Relaxed structures: R-3c Ga2O3(01-12) on P3121 GaPO4(10-10)

2 cells of Ga2O3(01-12) on 1 of GaPO4(10-10), with [2-1-10] along [1-210]; the film is strained by +3.7% and −2.9% in the plane and +0.0% along its normal. The learned potential PET-MAD placed the film on the substrate, for up to three pairs of terminations. DFT then relaxed up to 6 Å on each side of the interface, with the rest of the substrate held and the rest of the film rigid, and the same atoms of each slab alone.

The interface (55 Ga, 120 O and 15 P atoms), relaxed in r2SCAN+rVV10:
190
Lattice="4.8423 0 0 0 11.0317 0 0 0 56" pbc="T T F"
O 4.493 2.232 7.259
O 2.364 1.399 8.394
P 3.863 1.833 8.503
O 4.492 0.606 9.292
Ga 1.389 0.32 9.376
O 3.915 2.981 9.612
O 3.604 8.827 9.577
O 1.82 10.299 10.726
P 2.81 9.055 10.779
O 1.912 7.865 11.205
Ga 3.429 2.827 11.289
O 1.737 2.086 11.452
O 3.676 9.445 12.065
O 3.671 4.29 12.269
O 4.412 1.424 12.484
O 4.296 6.685 12.591
Ga 1.127 7.382 12.731
P 1.09 1.75 12.808
P 3.524 5.516 13.182
Ga 3.424 10.819 13.157
O 2.058 5.906 13.365
O 1.767 0.549 13.454
O 1.188 2.978 13.698
O 1.146 8.8 13.916
O 4.077 5.123 14.564
O 4.194 10.399 14.755
Ga 0.229 3.677 15.088
P 0.236 9.193 15.088
O 4.194 7.987 15.421
O 4.077 2.231 15.612
O 1.139 9.586 16.26
O 1.246 4.31 16.457
O 2.047 1.446 16.784
O 1.823 6.722 16.79
P 3.514 1.839 16.98
Ga 3.517 7.354 16.986
Ga 1.096 0 17.383
P 1.093 5.516 17.389
O 4.245 0.633 17.58
O 4.468 5.908 17.585
O 3.668 3.044 17.913
O 3.561 8.8 18.109
O 1.656 5.123 18.758
O 1.773 10.399 18.948
Ga 2.65 3.677 19.282
P 2.657 9.193 19.282
O 1.773 7.987 19.615
O 1.656 2.231 19.806
O 3.561 9.586 20.454
O 3.668 4.31 20.65
O 4.468 1.446 20.978
O 4.245 6.722 20.983
P 1.093 1.839 21.174
Ga 1.096 7.354 21.18
Ga 3.517 0 21.577
P 3.514 5.516 21.583
O 1.823 0.633 21.773
O 2.047 5.908 21.779
O 1.246 3.044 22.107
O 1.139 8.8 22.303
O 4.077 5.123 22.951
O 4.194 10.399 23.142
Ga 0.229 3.677 23.475
P 0.236 9.193 23.475
O 4.194 7.987 23.808
O 4.077 2.231 23.999
O 1.121 9.582 24.672
O 1.309 4.32 24.764
O 1.83 6.788 24.843
O 2.088 1.426 25.26
P 3.562 1.83 25.401
Ga 3.454 7.484 25.378
P 1.227 5.602 25.581
O 4.543 5.912 25.883
Ga 1.164 10.988 25.881
O 4.313 0.629 25.969
O 3.734 3.031 26.338
O 3.314 8.603 26.738
O 1.962 5.353 26.885
Ga 3.61 4.638 27.142
O 1.765 10.385 27.464
P 2.328 9.007 27.906
O 1.197 7.971 28.104
O 4.689 4.811 28.523
O 3.042 9.033 29.238
O 2.773 6.057 29.377
P 4.018 5.303 29.86
Ga 1.753 7.506 29.924
O 0.159 6.322 30.499
O 3.757 4.043 30.637
O 1.577 8.267 31.572
O 2.201 0.136 32.069
O 1.327 2.901 32.136
O 2.255 5.696 32.182
Ga 2.915 3.841 32.331
Ga 2.854 9.384 32.384
Ga 0.684 1.121 32.472
Ga 0.599 6.482 32.452
O 3.945 2.191 33.043
O 4.016 7.794 33.002
O 4.446 10.447 33.003
O 4.461 4.991 33.18
Ga 3.013 0.718 33.82
Ga 0.554 3.462 33.865
Ga 2.983 6.181 33.886
Ga 0.422 8.967 33.966
O 2.164 9.641 34.204
O 1.309 1.421 34.306
O 2.236 4.221 34.306
O 1.291 7.063 34.255
O 3.688 0.483 35.607
O 4.64 3.253 35.649
O 3.691 6.064 35.659
O 4.576 8.8 35.682
Ga 0.525 1.323 36.008
Ga 2.943 4.051 36.015
Ga 0.546 6.824 36.009
Ga 2.893 9.607 35.994
O 2.005 2.525 36.787
O 1.465 5.295 36.773
O 1.979 8.058 36.767
O 1.462 10.799 36.755
Ga 2.925 0.99 37.513
Ga 0.527 3.748 37.513
Ga 2.925 6.506 37.513
Ga 0.527 9.264 37.513
O 4.619 1.793 37.853
O 3.676 4.551 37.854
O 4.619 7.309 37.853
O 3.676 10.066 37.854
O 2.197 0.84 39.282
O 1.255 3.599 39.282
O 2.197 6.356 39.282
O 1.255 9.115 39.282
Ga 0.505 1.643 39.622
Ga 2.948 4.401 39.622
Ga 0.505 7.158 39.622
Ga 2.948 9.916 39.622
O 4.411 0.106 40.383
O 3.885 2.863 40.382
O 4.411 5.622 40.383
O 3.885 8.379 40.382
Ga 2.948 1.326 41.143
Ga 0.504 4.084 41.142
Ga 2.948 6.841 41.143
Ga 0.504 9.6 41.142
O 1.255 2.128 41.484
O 2.198 4.887 41.483
O 1.255 7.644 41.484
O 2.198 10.402 41.483
O 3.676 1.177 42.912
O 4.619 3.933 42.911
O 3.676 6.693 42.912
O 4.619 9.449 42.911
Ga 0.527 1.978 43.252
Ga 2.926 4.736 43.252
Ga 0.527 7.494 43.252
Ga 2.926 10.252 43.252
O 1.464 0.441 44.011
O 1.989 3.2 44.012
O 1.464 5.957 44.011
O 1.989 8.716 44.012
Ga 2.924 1.656 44.76
Ga 0.528 4.413 44.761
Ga 2.924 7.172 44.76
Ga 0.528 9.929 44.761
O 4.609 2.462 45.136
O 3.69 5.223 45.137
O 4.609 7.978 45.136
O 3.69 10.739 45.137
O 2.174 1.518 46.488
O 1.281 4.278 46.488
O 2.174 7.034 46.488
O 1.281 9.794 46.488
Ga 0.472 2.3 46.921
Ga 2.983 5.058 46.921
Ga 0.472 7.816 46.921
Ga 2.983 10.573 46.921
O 4.402 0.779 47.742
O 3.896 3.538 47.74
O 4.402 6.295 47.742
O 3.896 9.054 47.74
Ga 2.798 1.909 48.298
Ga 0.657 4.665 48.301
Ga 2.798 7.425 48.298
Ga 0.657 10.181 48.301
O 2.188 0.104 48.709
O 1.268 2.862 48.712
O 2.188 5.62 48.709
O 1.268 8.378 48.712

The slab of P3121 GaPO4(10-10) alone (15 Ga, 60 O and 15 P atoms), relaxed in r2SCAN+rVV10:
90
Lattice="4.8423 0 0 0 11.0317 0 0 0 38.4" pbc="T T F"
O 4.493 2.232 7.314
O 2.364 1.399 8.449
P 3.863 1.833 8.558
O 4.492 0.606 9.347
Ga 1.389 0.32 9.431
O 3.604 8.827 9.632
O 3.915 2.981 9.667
P 2.81 9.055 10.834
O 1.82 10.299 10.78
Ga 3.429 2.827 11.344
O 1.912 7.865 11.26
O 1.737 2.086 11.507
O 3.676 9.445 12.12
O 3.671 4.29 12.324
O 4.412 1.424 12.539
O 4.296 6.685 12.646
Ga 1.127 7.382 12.786
P 1.09 1.75 12.863
P 3.524 5.516 13.237
Ga 3.424 10.819 13.212
O 2.058 5.906 13.42
O 1.767 0.549 13.509
O 1.188 2.978 13.753
O 1.146 8.8 13.971
O 4.077 5.123 14.619
O 4.194 10.399 14.81
Ga 0.229 3.677 15.143
P 0.236 9.193 15.143
O 4.194 7.987 15.476
O 4.077 2.231 15.667
O 1.139 9.586 16.315
O 1.246 4.31 16.512
O 2.047 1.446 16.839
O 1.823 6.722 16.845
P 3.514 1.839 17.035
Ga 3.517 7.354 17.041
Ga 1.096 0 17.438
P 1.093 5.516 17.444
O 4.245 0.633 17.635
O 4.468 5.908 17.64
O 3.668 3.044 17.968
O 3.561 8.8 18.164
O 1.656 5.123 18.812
O 1.773 10.399 19.003
Ga 2.65 3.677 19.337
P 2.657 9.193 19.337
O 1.773 7.987 19.67
O 1.656 2.231 19.86
O 3.561 9.586 20.509
O 3.668 4.31 20.705
O 4.468 1.446 21.033
O 4.245 6.722 21.038
P 1.093 1.839 21.229
Ga 1.096 7.354 21.235
Ga 3.517 0 21.632
P 3.514 5.516 21.638
O 1.823 0.633 21.828
O 2.047 5.908 21.834
O 1.246 3.044 22.162
O 1.139 8.8 22.358
O 4.077 5.123 23.006
O 4.194 10.399 23.197
Ga 0.229 3.677 23.53
P 0.236 9.193 23.53
O 4.194 7.987 23.863
O 4.077 2.231 24.054
O 1.121 9.603 24.718
O 1.325 4.304 24.807
O 1.957 6.693 25.069
O 2.061 1.513 25.323
P 3.543 1.897 25.466
Ga 3.594 7.43 25.486
P 1.279 5.503 25.738
Ga 1.109 0.039 25.845
O 4.264 0.673 26.039
O 4.599 5.861 26.056
O 3.75 3.112 26.359
O 3.454 8.796 26.658
O 1.91 5.101 27.059
Ga 3.679 4.603 27.437
O 1.697 10.398 27.425
O 1.295 7.83 27.537
P 2.291 9.017 27.685
O 3.551 6.205 28.733
O 4.691 4.158 28.893
Ga 1.988 7.081 29.178
O 2.734 8.848 29.15
P 4.377 5.356 29.881
O 0.819 6.185 30.152
O 3.563 5.115 31.061

The strained slab of R-3c Ga2O3(01-12) alone (40 Ga and 60 O atoms), relaxed in r2SCAN+rVV10:
100
Lattice="4.8423 0 0 0 11.0317 0 0 0 30.24" pbc="T T F"
O 2.153 0.102 6.811
O 1.239 2.86 6.811
O 2.153 5.618 6.811
O 1.239 8.376 6.811
Ga 0.625 1.06 7.213
Ga 2.766 3.818 7.213
Ga 0.625 6.576 7.213
Ga 2.767 9.334 7.213
O 3.86 2.197 7.771
O 4.374 4.954 7.771
O 3.86 7.712 7.771
O 4.375 10.47 7.771
Ga 2.951 0.67 8.587
Ga 0.441 3.428 8.587
Ga 2.951 6.186 8.587
Ga 0.442 8.944 8.587
O 1.249 1.443 9.028
O 2.144 4.2 9.028
O 1.249 6.958 9.028
O 2.144 9.716 9.028
O 3.656 0.505 10.368
O 4.579 3.263 10.369
O 3.656 6.021 10.368
O 4.579 8.779 10.369
Ga 0.498 1.309 10.751
Ga 2.895 4.067 10.752
Ga 0.498 6.825 10.751
Ga 2.895 9.583 10.752
O 1.962 2.529 11.512
O 1.431 5.287 11.511
O 1.962 8.045 11.512
O 1.431 10.803 11.511
Ga 2.896 0.987 12.245
Ga 0.497 3.745 12.245
Ga 2.896 6.503 12.245
Ga 0.497 9.26 12.245
O 4.59 1.79 12.586
O 3.647 4.547 12.587
O 4.59 7.306 12.586
O 3.647 10.063 12.587
O 2.168 0.836 14.014
O 1.225 3.596 14.014
O 2.168 6.352 14.014
O 1.225 9.112 14.014
Ga 0.475 1.639 14.355
Ga 2.919 4.397 14.355
Ga 0.475 7.155 14.355
Ga 2.919 9.913 14.355
O 4.381 0.103 15.115
O 3.855 2.86 15.114
O 4.381 5.619 15.115
O 3.855 8.376 15.114
Ga 2.919 1.322 15.875
Ga 0.475 4.08 15.874
Ga 2.919 6.838 15.875
Ga 0.475 9.596 15.874
O 1.225 2.125 16.216
O 2.168 4.883 16.215
O 1.225 7.641 16.216
O 2.168 10.399 16.215
O 3.646 1.174 17.644
O 4.589 3.93 17.643
O 3.646 6.69 17.644
O 4.589 9.446 17.643
Ga 0.497 1.975 17.984
Ga 2.896 4.733 17.984
Ga 0.497 7.491 17.984
Ga 2.896 10.249 17.984
O 1.434 0.438 18.744
O 1.96 3.197 18.745
O 1.434 5.954 18.744
O 1.96 8.713 18.745
Ga 2.895 1.653 19.492
Ga 0.499 4.41 19.493
Ga 2.895 7.169 19.492
Ga 0.499 9.925 19.493
O 4.579 2.459 19.869
O 3.66 5.22 19.87
O 4.579 7.974 19.869
O 3.66 10.736 19.87
O 2.144 1.515 21.22
O 1.251 4.275 21.22
O 2.144 7.03 21.22
O 1.251 9.791 21.22
Ga 0.442 2.297 21.653
Ga 2.953 5.054 21.653
Ga 0.442 7.813 21.653
Ga 2.953 10.57 21.653
O 4.372 0.775 22.474
O 3.866 3.534 22.472
O 4.372 6.291 22.474
O 3.866 9.05 22.472
Ga 2.768 1.906 23.031
Ga 0.627 4.662 23.033
Ga 2.768 7.421 23.031
Ga 0.627 10.178 23.033
O 2.158 0.1 23.441
O 1.238 2.859 23.444
O 2.158 5.616 23.441
O 1.238 8.375 23.444
